Relaxed structures from a DFT study of the aqueous cleavage of the Si-F bond of Si(OH)3-F by water (helped by HF); 3 further explicit waters

They can include metastable forms and fragments. Learned potentials proposed many of the starting structures.

The reactants' complex (2 F, 12 H, 7 O and 1 Si atoms, singlet), relaxed in B3LYP-D4 in a continuum of water:
22
pbc="F F F"
O -2.261 0.099 0.313
Si -1.922 -0.67 -1.064
O -1.594 0.257 -2.341
O -0.711 -1.769 -0.912
F -3.265 -1.469 -1.444
O 1.874 -0.827 -0.506
F -0.161 2.419 -2.026
O 1.225 1.775 -0.233
O 1.5 -0.977 2.248
O -0.292 0.997 1.861
H -1.539 0.434 0.915
H 0.492 2.132 -1.19
H -0.786 -2.45 -0.225
H -1.07 1.095 -2.246
H 2.572 -1.193 -1.071
H 0.312 0.257 2.142
H 1.561 0.857 -0.422
H 1.137 -1.846 2.477
H 1.03 -1.239 -0.8
H 1.745 -1.043 1.297
H -0.504 1.506 2.658
H 0.656 1.654 0.572

The products' complex (2 F, 12 H, 7 O and 1 Si atoms, singlet), relaxed in B3LYP-D4 in a continuum of water:
22
pbc="F F F"
O -0.856 1.8 0.419
Si 0.766 1.788 0.346
O 1.517 1.529 1.779
O 1.351 0.543 -0.547
F -0.325 -2.297 1.766
O -2.066 -0.613 0.568
F 0.1 -0.012 -2.819
O 1.749 -1.847 0.635
O -1.936 -1.027 -2.08
O 1.115 3.262 -0.277
H -1.33 0.936 0.529
H 1.663 -0.959 0.196
H 0.938 0.36 -1.426
H -1.498 -1.252 1.058
H -2.942 -0.657 0.981
H 1.378 2.162 2.499
H 0.578 -2.107 1.304
H 2.489 -1.764 1.259
H -2.018 -0.922 -1.092
H -0.783 -0.469 -2.507
H -1.933 -1.983 -2.25
H 2.043 3.53 -0.34

An intermediate (2 F, 12 H, 7 O and 1 Si atoms, singlet), relaxed in B3LYP-D4 in a continuum of water:
22
pbc="F F F"
O 1.898 0.892 -1.657
Si 0.268 0.587 -1.789
O -0.326 -0.613 -2.775
O 0.559 -0.768 -0.542
F 0.019 1.815 -2.949
O -1.546 -2.088 0.239
F -2.157 -0.702 2.495
O -0.641 1.062 1.978
O -0.779 1.309 -0.69
O 1.858 -0.091 1.714
H 2.204 1.635 -2.196
H -0.667 -0.29 -3.622
H 1.088 -0.537 0.269
H -1.831 -1.689 1.092
H -0.249 -1.301 -0.24
H -1.487 0.085 2.289
H 0.273 0.705 2.069
H -1.363 -3.02 0.437
H -0.734 1.207 0.996
H -1.175 2.136 -1.003
H 2.632 0.486 1.604
H 2.156 -0.82 2.281

An intermediate (2 F, 12 H, 7 O and 1 Si atoms, singlet), relaxed in B3LYP-D4 in a continuum of water:
22
pbc="F F F"
O 2.279 -1.723 1.755
Si 1.596 -0.356 1.081
O 0.397 0.497 1.904
O 2.033 0.141 -0.468
F 2.82 0.656 1.774
O 0.34 0.795 -2.464
F 0.378 -1.336 0.388
O -1.804 -2.082 -1.008
O -1.996 0.442 -1.518
O -1.874 1.463 0.817
H 3.076 -1.539 2.273
H 0.75 1.201 2.468
H 0.975 0.56 -1.734
H 2.775 0.763 -0.476
H 0.531 1.719 -2.688
H -1.021 -1.969 -0.427
H -2.501 -2.442 -0.438
H -2.024 -0.566 -1.357
H -1.063 0.628 -1.927
H -1.988 0.871 -0.577
H -1.062 1.077 1.244
H -2.618 1.2 1.379

An intermediate (2 F, 12 H, 7 O and 1 Si atoms, singlet), relaxed in B3LYP-D4 in a continuum of water:
22
pbc="F F F"
O 1.904 -0.537 -2.531
Si 0.612 0.174 -1.75
O -0.975 -0.255 -2.126
O 0.882 1.3 -0.512
F 0.605 1.417 -2.922
O 0.189 -0.273 3.193
F 1.921 -1.311 1.458
O -0.838 1.259 1.431
O 0.569 -1.069 -0.451
O -2.637 0.037 0.06
H 2.239 -1.335 -2.097
H -1.343 0.223 -2.884
H 1.026 2.204 -0.831
H 0.635 0.213 3.905
H -0.453 0.661 2.181
H 0.91 -0.694 2.662
H -0.118 1.323 0.712
H -1.611 0.756 0.976
H 1.316 -1.195 0.556
H 0.162 -1.916 -0.684
H -2.882 -0.834 0.412
H -2.113 -0.148 -0.759
